Relaxed crystal structures

CoNiGe2 (P21/m), relaxed in r2SCAN:
{"group": "P2_1/m", "cell": {"a": 5.178, "b": 3.414, "c": 5.934, "beta": 89.78}, "sites": [["Co", "2e", 0.004, 0.25, 0.1993], ["Ni", "2e", 0.5057, 0.25, 0.2977], ["Ge", "2e", 0.1851, 0.25, 0.5796], ["Ge", "2e", 0.7025, 0.25, 0.917]]}

CoRhGe2 (P21/m), no spin, relaxed in r2SCAN:
{"group": "P2_1/m", "cell": {"a": 5.484, "b": 3.286, "c": 6.232, "beta": 89.7}, "sites": [["Co", "2e", 0.0039, 0.25, 0.2061], ["Rh", "2e", 0.5031, 0.25, 0.2953], ["Ge", "2e", 0.1803, 0.25, 0.5715], ["Ge", "2e", 0.7125, 0.25, 0.9326]]}

CoIrGe2 (Pmn21), relaxed in r2SCAN:
{"group": "Pmn2_1", "cell": {"a": 3.338, "b": 5.543, "c": 6.235}, "sites": [["Co", "2a", 0, 0.7524, 0.203], ["Ir", "2a", 0, 0.2545, 0.3019], ["Ge", "2a", 0, 0.9441, 0.5719], ["Ge", "2a", 0, 0.4365, 0.9298]]}

CoRhGe2 (Pmn21), relaxed in r2SCAN:
{"group": "Pmn2_1", "cell": {"a": 3.234, "b": 5.579, "c": 6.282}, "sites": [["Co", "2a", 0, 0.7531, 0.203], ["Rh", "2a", 0, 0.2542, 0.3029], ["Ge", "2a", 0, 0.9455, 0.5678], ["Ge", "2a", 0, 0.4374, 0.9341]]}

CoIrGe2 (P21/m), no spin, relaxed in r2SCAN:
{"group": "P2_1/m", "cell": {"a": 5.388, "b": 3.45, "c": 6.172, "beta": 89.84}, "sites": [["Co", "2e", 0.0034, 0.25, 0.212], ["Ir", "2e", 0.5027, 0.25, 0.2927], ["Ge", "2e", 0.1814, 0.25, 0.5794], ["Ge", "2e", 0.7131, 0.25, 0.9258]]}
